Relaxed structures from a DFT study of a free-standing (101) film of 6 cation layers cut from tetragonal (P42/nmc) HfO2; indexed on a 3.6 × 3.6 × 5.2 Å cell, bare, doped with 1 Zr for Hf per 45 Å² cell

They can include metastable forms, forms that only their symmetry keeps from distorting, and reference structures, such as a clean host or a free molecule. Many lattices were held, and may come from another functional. Learned potentials proposed many of the starting structures, and made any amorphous part.

A film (23 Hf, 48 O and 1 Zr atoms), relaxed in r2SCAN+rVV10:
72
Lattice="7.1306 0 0 3.5653 6.2695 0 0 0 30.3" pbc="T T F"
O 3.565 0.256 7.015
O 7.128 0.256 7.015
O 5.347 3.681 7.2
O 8.912 3.682 7.199
Hf 3.564 4.628 7.833
Hf 7.13 4.628 7.833
Hf 1.781 1.408 7.931
Hf 5.347 1.407 7.931
O 3.563 2.307 8.509
O 7.131 2.307 8.509
O 5.347 5.798 8.736
O 8.912 5.796 8.738
O 3.568 4.429 9.899
O 7.127 4.429 9.899
O 1.782 1.641 10.136
O 5.347 1.644 10.132
Hf 3.564 2.541 10.729
Hf 7.13 2.541 10.729
Hf 5.347 5.639 10.787
Hf 8.912 5.639 10.787
O 7.128 0.25 11.366
O 3.566 0.25 11.365
O 5.347 3.749 11.619
O 8.913 3.752 11.615
O 3.561 2.353 12.812
O 7.136 2.354 12.812
O 5.348 5.877 13.088
O 8.912 5.872 13.094
Hf 3.564 0.483 13.671
Hf 7.129 0.482 13.672
Hf 5.347 3.595 13.693
Hf 8.911 3.594 13.692
O 3.566 4.46 14.276
O 7.127 4.459 14.28
O 5.349 1.723 14.549
O 1.783 1.72 14.555
O 3.572 0.31 15.737
O 7.126 0.308 15.737
O 5.346 3.84 16.012
O 8.913 3.845 16.005
Hf 1.783 1.549 16.618
Hf 5.344 1.548 16.617
Hf 3.563 4.705 16.595
Hf 7.129 4.706 16.596
O 3.561 2.427 17.2
O 7.131 2.427 17.192
O 5.352 5.948 17.475
O 8.912 5.946 17.48
O 7.129 4.548 18.673
O 3.572 4.551 18.668
O 1.78 1.782 18.924
O 5.347 1.785 18.918
Hf 3.564 2.662 19.51
Hf 7.128 2.66 19.491
Hf 5.34 5.761 19.558
Hf 8.916 5.762 19.56
O 3.564 0.387 20.144
O 7.126 0.392 20.157
O 5.334 3.873 20.392
O 8.933 3.876 20.39
O 7.138 2.519 21.533
O 3.568 2.495 21.57
O 5.341 5.989 21.786
O 8.914 5.989 21.792
Zr 3.557 0.598 22.373
Hf 7.125 0.663 22.374
Hf 5.344 3.677 22.459
Hf 8.917 3.678 22.458
O 3.565 4.606 23.105
O 7.129 4.607 23.101
O 1.738 1.784 23.285
O 5.409 1.788 23.285

A film (23 Hf, 48 O and 1 Zr atoms), relaxed in r2SCAN+rVV10:
72
Lattice="7.1306 0 0 3.5653 6.2695 0 0 0 30.9" pbc="T T F"
O 4.187 5.986 6.994
O 8.952 3.977 7.243
O 5.258 3.393 7.41
O 3.692 0.096 7.459
Hf 7.125 4.217 7.974
Hf 1.788 0.881 8.107
O 7.212 2.062 8.124
Hf 3.555 4.469 8.092
Hf 5.198 1.441 8.215
O 3.34 2.272 8.758
O 5.468 5.395 9.122
O 9.453 5.952 9.12
O 7.638 3.984 9.926
O 5.371 2.034 10.231
O 1.549 1.393 10.347
O 3.638 4.264 10.452
Hf 3.382 2.255 10.895
Hf 8.886 5.327 10.963
O 3.598 0.119 11.101
Hf 5.167 5.628 11.12
Hf 7.092 2.435 11.21
O 6.888 0.274 11.736
O 8.943 3.432 12.011
O 5.881 3.966 12.097
O 4.059 2.025 12.889
O 1.789 0.075 13.218
O 8.668 5.705 13.334
O 7.176 2.272 13.391
Hf 6.945 0.258 13.89
Hf 5.284 3.341 13.954
Hf 8.718 3.674 14.049
O 3.573 4.411 14.035
Hf 3.504 0.48 14.149
O 6.879 4.544 14.692
O 5.383 1.47 14.988
O 2.281 2.016 15.059
O 0.477 0.043 15.866
O 8.91 4.392 16.17
O 3.587 0.307 16.341
O 5.077 3.739 16.283
Hf 6.931 4.558 16.836
Hf 1.704 1.37 16.914
Hf 5.136 1.701 17.016
O 7.123 2.445 17.005
Hf 3.481 4.777 17.134
O 3.292 2.58 17.65
O 5.827 0.05 18.034
O 5.374 5.759 17.957
O 7.596 4.342 18.828
O 5.326 2.428 19.12
O 1.489 1.757 19.247
O 3.57 4.614 19.32
Hf 3.349 2.589 19.795
Hf 8.8 5.652 19.892
O 3.532 0.479 19.967
Hf 5.131 5.997 19.992
Hf 7.026 2.803 20.078
O 6.835 0.611 20.622
O 8.94 3.769 20.926
O 5.817 4.331 21.004
O 4.02 2.432 21.754
O 1.725 0.379 22.125
O 8.607 6.004 22.122
O 7.15 2.619 22.238
Hf 6.81 0.608 22.693
Zr 5.348 3.72 22.914
Hf 8.702 3.946 22.949
Hf 3.457 0.939 23.026
O 3.544 4.869 23.301
O 6.956 4.838 23.703
O 5.365 1.736 23.813
O 2.326 2.345 23.906

A film (23 Hf, 48 O and 1 Zr atoms), relaxed in r2SCAN+rVV10:
72
Lattice="7.1306 0 0 3.5653 6.2695 0 0 0 30.9" pbc="T T F"
O 4.196 5.987 6.986
O 8.962 3.978 7.239
O 5.266 3.394 7.405
O 3.701 0.097 7.451
Hf 7.133 4.219 7.967
Hf 1.796 0.882 8.099
O 7.22 2.063 8.114
Hf 3.564 4.47 8.086
Hf 5.207 1.442 8.208
O 3.349 2.272 8.753
O 5.477 5.397 9.116
O 9.461 5.954 9.113
O 7.646 3.985 9.919
O 5.38 2.035 10.224
O 1.558 1.395 10.341
O 3.646 4.265 10.445
Hf 3.391 2.256 10.89
Hf 8.894 5.329 10.956
O 3.606 0.121 11.095
Hf 5.175 5.63 11.114
Hf 7.1 2.437 11.203
O 6.896 0.275 11.73
O 8.951 3.435 12.005
O 5.888 3.967 12.09
O 4.066 2.027 12.882
O 1.796 0.076 13.213
O 8.676 5.707 13.328
O 7.184 2.274 13.384
Hf 6.952 0.26 13.884
Hf 5.292 3.344 13.948
Hf 8.725 3.675 14.042
O 3.579 4.413 14.033
Hf 3.511 0.482 14.143
O 6.887 4.544 14.687
O 5.39 1.474 14.982
O 2.289 2.017 15.051
O 0.479 0.049 15.861
O 8.916 4.387 16.169
O 3.596 0.307 16.332
O 5.086 3.74 16.277
Hf 6.939 4.559 16.832
Hf 1.714 1.375 16.907
Hf 5.147 1.7 17.011
O 7.132 2.447 17.001
Hf 3.489 4.777 17.124
O 3.306 2.575 17.645
O 5.38 5.764 17.941
O 5.833 0.048 18.033
O 7.586 4.348 18.836
O 5.341 2.437 19.114
O 1.502 1.766 19.24
O 3.566 4.605 19.305
Hf 3.364 2.585 19.796
Hf 8.816 5.643 19.892
O 3.56 0.486 19.966
Zr 5.152 5.983 19.989
Hf 7.037 2.797 20.082
O 6.838 0.612 20.627
O 8.951 3.761 20.929
O 5.823 4.321 21.023
O 4.044 2.427 21.757
O 1.741 0.405 22.126
O 8.623 5.993 22.14
O 7.157 2.615 22.245
Hf 6.83 0.6 22.698
Hf 5.359 3.69 22.912
Hf 3.469 0.936 23.035
Hf 8.706 3.94 22.951
O 3.588 4.852 23.28
O 6.946 4.824 23.697
O 5.38 1.738 23.817
O 2.344 2.35 23.914

A film (23 Hf, 48 O and 1 Zr atoms), relaxed in r2SCAN+rVV10:
72
Lattice="7.1306 0 0 3.5653 6.2695 0 0 0 30.3" pbc="T T F"
O 3.565 0.279 7.011
O 7.131 0.28 7.01
O 5.335 3.703 7.195
O 8.899 3.705 7.194
Hf 3.553 4.652 7.829
Hf 7.119 4.652 7.828
Hf 1.759 1.43 7.926
Hf 5.325 1.433 7.927
O 3.546 2.332 8.503
O 7.114 2.33 8.507
O 5.341 5.82 8.731
O 8.91 5.82 8.732
O 3.56 4.452 9.895
O 7.121 4.453 9.893
O 1.766 1.664 10.131
O 5.329 1.667 10.129
Hf 3.546 2.564 10.725
Hf 7.113 2.565 10.726
Hf 5.331 5.664 10.783
Hf 8.896 5.664 10.781
O 3.55 0.272 11.364
O 7.112 0.275 11.36
O 5.34 3.774 11.616
O 8.9 3.776 11.612
O 3.547 2.378 12.807
O 7.124 2.377 12.81
O 5.329 5.902 13.086
O 8.897 5.896 13.091
Hf 3.549 0.507 13.67
Hf 7.112 0.507 13.67
Hf 5.33 3.62 13.69
Hf 8.895 3.619 13.689
O 3.55 4.482 14.279
O 7.11 4.484 14.275
O 5.33 1.749 14.547
O 1.77 1.746 14.554
O 3.558 0.333 15.736
O 7.103 0.334 15.734
O 5.33 3.863 16.014
O 8.894 3.871 16.004
Hf 1.764 1.577 16.616
Hf 5.329 1.574 16.618
Hf 3.546 4.73 16.595
Hf 7.113 4.73 16.595
O 3.542 2.453 17.196
O 7.116 2.451 17.197
O 5.326 5.973 17.466
O 8.895 5.973 17.485
O 3.538 4.572 18.674
O 7.113 4.572 18.673
O 1.764 1.81 18.928
O 5.328 1.817 18.916
Hf 3.547 2.686 19.511
Hf 7.111 2.686 19.511
Zr 5.331 5.786 19.563
Hf 8.896 5.781 19.565
O 3.56 0.422 20.168
O 7.1 0.423 20.168
O 5.322 3.888 20.405
O 8.886 3.899 20.398
O 3.53 2.531 21.563
O 7.111 2.532 21.563
O 5.329 6.021 21.796
O 8.895 6.011 21.801
Hf 3.552 0.651 22.371
Hf 7.114 0.653 22.372
Hf 5.325 3.702 22.472
Hf 8.89 3.699 22.467
O 3.547 4.643 23.106
O 7.106 4.644 23.106
O 1.75 1.802 23.29
O 5.317 1.802 23.282

A film (23 Hf, 48 O and 1 Zr atoms), relaxed in r2SCAN+rVV10:
72
Lattice="7.1306 0 0 3.5653 6.2695 0 0 0 30.3" pbc="T T F"
O 3.586 0.243 7.013
O 7.152 0.242 7.012
O 5.364 3.669 7.196
O 8.93 3.668 7.196
Hf 3.583 4.615 7.83
Hf 7.148 4.615 7.831
Hf 1.796 1.394 7.928
Hf 5.361 1.394 7.928
O 3.581 2.294 8.507
O 7.146 2.294 8.505
O 5.367 5.784 8.735
O 8.932 5.784 8.734
O 3.583 4.416 9.896
O 7.15 4.415 9.897
O 1.798 1.631 10.131
O 5.364 1.63 10.131
Hf 3.581 2.528 10.726
Hf 7.146 2.527 10.727
Hf 5.363 5.627 10.785
Hf 8.929 5.627 10.785
O 3.581 0.239 11.362
O 7.147 0.237 11.362
O 5.363 3.738 11.616
O 8.933 3.738 11.616
O 3.583 2.341 12.813
O 7.147 2.341 12.809
O 5.364 5.865 13.088
O 8.928 5.866 13.087
Hf 3.581 0.47 13.668
Hf 7.146 0.471 13.672
Hf 5.362 3.582 13.69
Hf 8.931 3.582 13.69
O 7.147 4.449 14.27
O 3.581 4.452 14.273
O 1.794 1.711 14.554
O 5.369 1.711 14.555
O 3.581 0.308 15.737
O 7.148 0.297 15.738
O 5.355 3.826 16.01
O 8.939 3.825 16.011
Hf 1.799 1.539 16.622
Hf 5.363 1.539 16.622
Hf 3.582 4.701 16.607
Zr 7.147 4.694 16.603
O 3.581 2.411 17.214
O 7.146 2.408 17.21
O 5.353 5.94 17.488
O 8.939 5.941 17.487
O 3.58 4.539 18.681
O 7.147 4.541 18.692
O 1.797 1.771 18.937
O 5.364 1.77 18.938
Hf 7.146 2.648 19.515
Hf 3.58 2.651 19.516
Hf 5.361 5.751 19.573
Hf 8.928 5.751 19.573
O 3.579 0.38 20.167
O 7.145 0.379 20.169
O 5.359 3.862 20.403
O 8.933 3.862 20.403
O 3.582 2.493 21.568
O 7.147 2.496 21.564
O 5.362 5.985 21.792
O 8.926 5.985 21.791
Hf 3.577 0.612 22.37
Hf 7.142 0.616 22.373
Hf 5.362 3.663 22.468
Hf 8.928 3.663 22.468
O 3.579 4.612 23.101
O 7.145 4.611 23.101
O 1.797 1.766 23.287
O 5.369 1.766 23.288

A film (23 Hf, 48 O and 1 Zr atoms), relaxed in r2SCAN+rVV10:
72
Lattice="7.1306 0 0 3.5653 6.2695 0 0 0 30.9" pbc="T T F"
O 4.166 5.96 6.986
O 8.932 3.95 7.237
O 5.237 3.366 7.403
O 3.671 0.069 7.451
Hf 7.104 4.19 7.967
Hf 1.767 0.854 8.099
O 7.191 2.035 8.117
Hf 3.534 4.442 8.085
Hf 5.177 1.414 8.207
O 3.32 2.245 8.751
O 5.448 5.369 9.115
O 9.431 5.925 9.112
O 7.617 3.958 9.918
O 5.349 2.006 10.224
O 1.529 1.367 10.34
O 3.616 4.237 10.443
Hf 3.361 2.229 10.888
Hf 8.865 5.302 10.955
O 3.577 0.093 11.096
Hf 5.145 5.602 11.114
Hf 7.07 2.409 11.201
O 6.867 0.247 11.729
O 8.921 3.408 12.003
O 5.858 3.939 12.088
O 4.036 2 12.883
O 1.767 0.049 13.212
O 8.648 5.683 13.329
O 7.153 2.246 13.381
Hf 6.924 0.233 13.887
Hf 5.263 3.316 13.947
Hf 8.697 3.649 14.039
O 3.552 4.387 14.023
Hf 3.481 0.457 14.14
O 6.858 4.518 14.679
O 5.362 1.447 14.986
O 2.249 1.989 15.051
O 0.451 0.015 15.866
O 8.897 4.361 16.161
O 3.56 0.293 16.33
O 5.047 3.711 16.279
Zr 6.912 4.537 16.84
Hf 1.68 1.348 16.911
Hf 5.11 1.675 17.016
O 7.095 2.407 17.014
Hf 3.459 4.755 17.141
O 3.266 2.554 17.656
O 5.783 0.015 18.036
O 5.338 5.747 17.965
O 7.571 4.309 18.85
O 5.301 2.402 19.122
O 1.464 1.734 19.26
O 3.542 4.589 19.327
Hf 3.325 2.562 19.803
Hf 8.775 5.622 19.904
O 3.51 0.451 19.977
Hf 5.105 5.974 20.004
Hf 6.997 2.774 20.09
O 6.804 0.583 20.633
O 8.918 3.74 20.942
O 5.783 4.307 21.016
O 4.009 2.404 21.761
O 1.703 0.384 22.116
O 8.588 5.973 22.148
O 7.115 2.596 22.247
Hf 6.793 0.58 22.705
Hf 5.32 3.673 22.907
Hf 3.43 0.912 23.035
Hf 8.669 3.92 22.958
O 3.551 4.832 23.289
O 6.905 4.809 23.696
O 5.34 1.719 23.819
O 2.299 2.321 23.914
